Relaxed crystal structures

Co8Ni8Si32B (P4/mmm), no spin, relaxed in r2SCAN:
{"group": "P4/mmm", "cell": {"a": 7.577, "c": 10.661}, "sites": [["B", "1a", 0, 0, 0], ["Co", "4j", 0.2501, 0.2501, 0], ["Co", "4k", 0.2497, 0.2497, 0.5], ["Ni", "2g", 0, 0, 0.2501], ["Ni", "2h", 0.5, 0.5, 0.2502], ["Ni", "4i", 0, 0.5, 0.2522], ["Si", "8s", 0.2548, 0, 0.125], ["Si", "8s", 0.2496, 0, 0.3777], ["Si", "8t", 0.2506, 0.5, 0.1234], ["Si", "8t", 0.2502, 0.5, 0.3776]]}

Co8Ni8Si32Cl (P4/mmm), no spin, relaxed in r2SCAN:
{"group": "P4/mmm", "cell": {"a": 7.689, "c": 10.572}, "sites": [["Cl", "1a", 0, 0, 0], ["Ni", "4j", 0.2637, 0.2637, 0], ["Ni", "4k", 0.2419, 0.2419, 0.5], ["Co", "2g", 0, 0, 0.2291], ["Co", "2h", 0.5, 0.5, 0.2655], ["Co", "4i", 0, 0.5, 0.2559], ["Si", "8s", 0.2736, 0, 0.1242], ["Si", "8s", 0.2434, 0, 0.3677], ["Si", "8t", 0.258, 0.5, 0.1352], ["Si", "8t", 0.2458, 0.5, 0.3795]]}
